Relaxed surfaces of Hf2Pd3PtNi2 (Cm)

Miller indices refer to the conventional cell with roughly a = 9.5 Å, b = 5.6 Å, c = 9.0 Å, beta = 90.2°. A slab's termination, or an adsorbate's site, needn't be the most stable one. Unless it was free, the lattice is the bulk crystal's, which may come from another functional.

A (001) slab (4 Hf, 4 Ni, 6 Pd and 2 Pt atoms), relaxed in RPBE with the first 8 atoms held:
16
Lattice="5.5996 0 0 2.768 4.8676 0 0 0 21.8192" pbc="T T F"
Ni 2.815 0.003 9.792
Ni 1.394 2.446 9.792
Pt 4.161 2.421 9.827
Hf 8.346 4.855 9.838
Ni 4.148 0.845 12.02
Pt 1.466 0.853 11.99
Ni 2.785 3.188 12.02
Hf 5.634 3.278 11.989
Pd 5.603 1.607 7.534
Pd 4.166 4.076 7.534
Pd 6.968 4.054 7.568
Hf 2.76 1.605 7.655
Hf 8.358 4.862 14.062
Pd 4.218 2.453 14.246
Pd 6.998 2.47 14.312
Pd 5.606 4.862 14.312

A (001) slab (4 Hf, 4 Ni, 6 Pd and 2 Pt atoms), relaxed in RPBE with the first 8 atoms held:
16
Lattice="5.5996 0 0 2.768 4.8676 0 0 0 21.8192" pbc="T T F"
Pd 5.603 1.607 6.284
Pd 4.166 4.076 6.284
Pd 6.968 4.054 6.318
Hf 2.76 1.605 6.405
Ni 2.815 0.003 8.542
Ni 1.394 2.446 8.542
Pt 4.161 2.421 8.577
Hf 8.346 4.855 8.588
Pt 1.465 0.852 10.717
Ni 4.14 0.836 10.752
Ni 2.773 3.185 10.752
Hf 5.617 3.267 10.852
Hf 8.348 4.856 12.788
Pd 4.196 2.441 13.04
Pd 6.99 2.457 13.1
Pd 5.591 4.862 13.1

A (001) slab with H added as an adsorbate (1 H, 12 Hf, 12 Ni, 18 Pd and 6 Pt atoms), relaxed in RPBE with the first 24 atoms held:
49
Lattice="8.3677 4.8676 0 -0.0636 9.7353 0 0 0 21.8192" pbc="T T F"
Pd 0.003 1.607 6.284
Pd 1.369 4.054 6.318
Pd 4.166 4.076 6.284
Pd 6.968 4.054 6.318
Pd 2.771 6.474 6.284
Pd 1.335 8.944 6.284
Pd 4.137 8.921 6.318
Pd 6.934 8.944 6.284
Pd 5.539 11.342 6.284
Hf 2.76 1.605 6.405
Hf 5.528 6.473 6.405
Hf 8.296 11.341 6.405
Ni 1.394 2.446 8.542
Ni -0.017 4.871 8.542
Ni 5.583 4.871 8.542
Ni 4.162 7.313 8.542
Ni 2.751 9.738 8.542
Ni 6.93 12.181 8.542
Pt 4.161 2.421 8.577
Hf 2.746 4.855 8.588
Hf 8.346 4.855 8.588
Pt 1.33 7.288 8.577
Pt 6.929 7.288 8.577
Hf 5.514 9.723 8.588
Pt 1.467 0.853 10.716
Pt 4.234 5.717 10.724
Pt 6.999 10.59 10.724
Ni 2.776 3.183 10.759
Hf 5.614 3.266 10.832
Ni 1.303 5.705 10.752
Ni 6.905 5.699 10.757
Ni 5.54 8.048 10.752
Ni 4.076 10.575 10.759
Ni 8.304 12.92 10.757
Hf 0.015 3.267 10.855
Hf 2.783 8.133 10.855
Hf -0.001 0 12.781
Hf 2.717 4.869 12.779
Hf 5.512 9.69 12.779
Pd 1.354 7.313 13.043
Pd 6.963 7.297 13.043
Pd 4.191 2.438 13.062
Pd 1.388 2.461 13.103
Pd -0.025 4.856 13.106
Pd 5.584 4.859 13.12
Pd 4.146 7.313 13.106
Pd 2.762 9.725 13.103
Pd 6.92 12.187 13.12
H 5.578 3.245 14.049

A (001) slab with H added as an adsorbate (1 H, 12 Hf, 12 Ni, 18 Pd and 6 Pt atoms), relaxed in RPBE with the first 24 atoms held:
49
Lattice="8.3677 4.8676 0 -0.0636 9.7353 0 0 0 21.8192" pbc="T T F"
Pd 0.003 1.607 6.284
Pd 1.369 4.054 6.318
Pd 4.166 4.076 6.284
Pd 6.968 4.054 6.318
Pd 2.771 6.474 6.284
Pd 1.335 8.944 6.284
Pd 4.137 8.921 6.318
Pd 6.934 8.944 6.284
Pd 5.539 11.342 6.284
Hf 2.76 1.605 6.405
Hf 5.528 6.473 6.405
Hf 8.296 11.341 6.405
Ni 1.394 2.446 8.542
Ni -0.017 4.871 8.542
Ni 5.583 4.871 8.542
Ni 4.162 7.313 8.542
Ni 2.751 9.738 8.542
Ni 6.93 12.181 8.542
Pt 4.161 2.421 8.577
Hf 2.746 4.855 8.588
Hf 8.346 4.855 8.588
Pt 1.33 7.288 8.577
Pt 6.929 7.288 8.577
Hf 5.514 9.723 8.588
Pt 1.462 0.85 10.715
Ni 1.307 5.7 10.748
Pt 4.248 5.718 10.731
Ni 6.917 5.698 10.75
Ni 5.537 8.053 10.748
Pt 7.007 10.601 10.731
Ni 8.309 12.931 10.75
Ni 2.764 3.184 10.75
Hf 0.011 3.267 10.85
Hf 5.62 3.269 10.823
Hf 2.782 8.13 10.85
Ni 4.071 10.564 10.75
Hf 2.712 4.861 12.779
Hf 8.357 4.861 12.788
Hf 5.502 9.69 12.779
Pd 4.168 2.425 12.994
Pd 1.352 7.303 13.033
Pd 6.953 7.301 13.033
Pd 1.372 2.452 13.099
Pd -0.029 4.852 13.1
Pd 5.561 4.858 13.102
Pd 4.139 7.311 13.1
Pd 2.746 9.716 13.099
Pd 6.908 12.168 13.101
H 6.498 3.78 14.163

A (001) slab with H added as an adsorbate (1 H, 12 Hf, 12 Ni, 18 Pd and 6 Pt atoms), relaxed in RPBE with the first 24 atoms held:
49
Lattice="8.3677 4.8676 0 -0.0636 9.7353 0 0 0 21.8192" pbc="T T F"
Pd 1.398 2.47 6.257
Pd 4.218 2.453 6.323
Pd 0.007 4.862 6.257
Pd 5.606 4.862 6.257
Pd 1.386 7.321 6.323
Pd 4.166 7.338 6.257
Pd 6.986 7.321 6.323
Pd 2.775 9.73 6.257
Pd 6.934 12.205 6.257
Hf 2.758 4.862 6.507
Hf 8.358 4.862 6.507
Hf 5.526 9.73 6.507
Ni 2.785 3.188 8.55
Ni 1.317 5.713 8.55
Ni 6.916 5.713 8.55
Ni -0.046 8.056 8.55
Ni 5.553 8.056 8.55
Ni 4.085 10.581 8.55
Pt 1.466 0.853 8.58
Hf 0.035 3.278 8.58
Hf 5.634 3.278 8.58
Pt 4.234 5.72 8.58
Hf 2.803 8.145 8.58
Pt 7.002 10.588 8.58
Pt 4.157 2.418 10.738
Pt 1.329 7.297 10.75
Pt 6.936 7.284 10.75
Ni 1.39 2.429 10.797
Ni -0.025 4.881 10.79
Hf 2.748 4.857 10.765
Ni 5.579 4.873 10.798
Hf 8.346 4.855 10.758
Ni 4.167 7.301 10.79
Ni 2.736 9.743 10.797
Hf 5.517 9.723 10.765
Ni 6.93 12.177 10.798
Hf 2.779 1.617 12.909
Hf 5.504 6.484 12.911
Hf 8.293 11.314 12.911
Pd 1.366 4.045 13.018
Pd 4.128 8.923 13.018
Pd -0.005 1.603 13.086
Pd 4.165 4.075 13.053
Pd 6.968 4.054 13.057
Pd 2.761 6.472 13.056
Pd 1.328 8.939 13.086
Pd 6.927 8.936 13.056
Pd 5.538 11.341 13.053
H -0.001 0 14.04

A (001) slab with CO added as an adsorbate (1 C, 12 Hf, 12 Ni, 1 O, 18 Pd and 6 Pt atoms), relaxed in RPBE with the first 24 atoms held:
50
Lattice="8.3677 4.8676 0 -0.0636 9.7353 0 0 0 21.8192" pbc="T T F"
Pd 0.003 1.607 6.284
Pd 1.369 4.054 6.318
Pd 4.166 4.076 6.284
Pd 6.968 4.054 6.318
Pd 2.771 6.474 6.284
Pd 1.335 8.944 6.284
Pd 4.137 8.921 6.318
Pd 6.934 8.944 6.284
Pd 5.539 11.342 6.284
Hf 2.76 1.605 6.405
Hf 5.528 6.473 6.405
Hf 8.296 11.341 6.405
Ni 1.394 2.446 8.542
Ni -0.017 4.871 8.542
Ni 5.583 4.871 8.542
Ni 4.162 7.313 8.542
Ni 2.751 9.738 8.542
Ni 6.93 12.181 8.542
Pt 4.161 2.421 8.577
Hf 2.746 4.855 8.588
Hf 8.346 4.855 8.588
Pt 1.33 7.288 8.577
Pt 6.929 7.288 8.577
Hf 5.514 9.723 8.588
Pt 1.458 0.863 10.732
Pt 4.25 5.729 10.714
Pt 7.007 10.576 10.732
Ni 2.76 3.186 10.764
Hf 0.015 3.266 10.798
Ni 1.302 5.691 10.764
Ni 6.915 5.716 10.769
Ni 5.556 8.052 10.769
Ni 4.06 10.579 10.753
Ni 8.308 12.902 10.752
Hf 2.782 8.135 10.851
Hf 5.552 13 10.851
Hf 2.804 4.888 12.768
Hf 5.448 9.76 12.767
Hf 8.282 14.513 12.767
Pd 4.173 2.457 13.051
Pd 5.607 4.856 13.109
Pd 1.368 7.279 13.051
Pd 4.162 7.34 13.109
Pd 6.96 7.305 13.1
Pd 2.723 9.723 13.116
Pd 6.904 12.163 13.116
Pd 1.377 2.449 13.156
Pd -0.021 4.853 13.157
C 8.342 8.107 14.528
O 8.301 8.083 15.712

A (001) slab with CO added as an adsorbate (1 C, 12 Hf, 12 Ni, 1 O, 18 Pd and 6 Pt atoms), relaxed in RPBE with the first 24 atoms held:
50
Lattice="8.3677 4.8676 0 -0.0636 9.7353 0 0 0 21.8192" pbc="T T F"
Pd 1.398 2.47 6.257
Pd 4.218 2.453 6.323
Pd 0.007 4.862 6.257
Pd 5.606 4.862 6.257
Pd 1.386 7.321 6.323
Pd 4.166 7.338 6.257
Pd 6.986 7.321 6.323
Pd 2.775 9.73 6.257
Pd 6.934 12.205 6.257
Hf 2.758 4.862 6.507
Hf 8.358 4.862 6.507
Hf 5.526 9.73 6.507
Ni 2.785 3.188 8.55
Ni 1.317 5.713 8.55
Ni 6.916 5.713 8.55
Ni -0.046 8.056 8.55
Ni 5.553 8.056 8.55
Ni 4.085 10.581 8.55
Pt 1.466 0.853 8.58
Hf 0.035 3.278 8.58
Hf 5.634 3.278 8.58
Pt 4.234 5.72 8.58
Hf 2.803 8.145 8.58
Pt 7.002 10.588 8.58
Pt 4.162 2.421 10.74
Hf 8.343 4.853 10.733
Ni 1.389 2.414 10.807
Ni -0.024 4.877 10.792
Hf 2.746 4.858 10.765
Ni 5.588 4.873 10.806
Pt 1.323 7.308 10.759
Ni 4.164 7.304 10.792
Pt 6.943 7.273 10.759
Ni 2.72 9.749 10.807
Hf 5.517 9.721 10.765
Ni 6.935 12.184 10.805
Hf 2.817 1.639 12.909
Hf 5.467 6.508 12.904
Hf 8.296 11.271 12.904
Pd 1.372 4.031 13.028
Pd 4.118 8.935 13.028
Pd -0.009 1.6 13.123
Pd 4.173 4.086 13.06
Pd 6.971 4.055 13.095
Pd 2.746 6.472 13.065
Pd 1.322 8.937 13.124
Pd 6.92 8.923 13.065
Pd 5.551 11.342 13.06
C -0.062 9.733 14.521
O 8.273 14.582 15.708

A (001) slab with CO added as an adsorbate (1 C, 12 Hf, 12 Ni, 1 O, 18 Pd and 6 Pt atoms), relaxed in RPBE with the first 24 atoms held:
50
Lattice="8.3677 4.8676 0 -0.0636 9.7353 0 0 0 21.8192" pbc="T T F"
Pd 0.003 1.607 6.284
Pd 1.369 4.054 6.318
Pd 4.166 4.076 6.284
Pd 6.968 4.054 6.318
Pd 2.771 6.474 6.284
Pd 1.335 8.944 6.284
Pd 4.137 8.921 6.318
Pd 6.934 8.944 6.284
Pd 5.539 11.342 6.284
Hf 2.76 1.605 6.405
Hf 5.528 6.473 6.405
Hf 8.296 11.341 6.405
Ni 1.394 2.446 8.542
Ni -0.017 4.871 8.542
Ni 5.583 4.871 8.542
Ni 4.162 7.313 8.542
Ni 2.751 9.738 8.542
Ni 6.93 12.181 8.542
Pt 4.161 2.421 8.577
Hf 2.746 4.855 8.588
Hf 8.346 4.855 8.588
Pt 1.33 7.288 8.577
Pt 6.929 7.288 8.577
Hf 5.514 9.723 8.588
Pt 1.458 0.859 10.714
Pt 7.004 10.591 10.715
Ni 2.766 3.193 10.753
Hf 0.01 3.273 10.848
Ni 1.314 5.711 10.75
Pt 4.253 5.706 10.752
Ni 6.883 5.694 10.785
Ni 5.537 8.048 10.753
Hf 2.791 8.138 10.847
Ni 4.068 10.58 10.753
Ni 8.312 12.924 10.757
Hf 5.553 12.998 10.807
Hf 2.712 4.889 12.787
Hf 8.365 4.887 12.784
Hf 5.512 9.711 12.779
Pd 4.185 2.451 12.985
Pd 1.356 7.335 13.038
Pd 6.968 7.342 13.035
Pd 1.389 2.483 13.095
Pd -0.019 4.887 13.096
Pd 4.145 7.364 13.101
Pd 2.754 9.752 13.091
Pd 6.93 12.212 13.051
Pd 5.562 4.945 13.266
C 5.553 4.948 15.185
O 5.556 4.904 16.34
